Relaxed structures from a DFT study of gaseous NiF2; name: nickel difluoride

They can include metastable forms and fragments. An ion may have rearranged or come apart. Learned potentials proposed many of the starting structures.

The neutral form of NiF2 (2 F and 1 Ni atoms, triplet), relaxed in ωB97X-D3(BJ):
3
pbc="F F F"
Ni 0 0 0
F -1.435 0.369 0.86
F 1.435 -0.369 -0.86

The cation of NiF2 (2 F and 1 Ni atoms, charge +1, quartet), relaxed in ωB97X-D3(BJ):
3
pbc="F F F"
Ni 0 0 0
F -0.316 1.595 -0.18
F 0.317 -1.595 0.18

The anion of NiF2 (2 F and 1 Ni atoms, charge -1, doublet), relaxed in ωB97X-D3(BJ):
3
pbc="F F F"
Ni 0 0 0
F -1.521 0.398 0.901
F 1.521 -0.398 -0.9
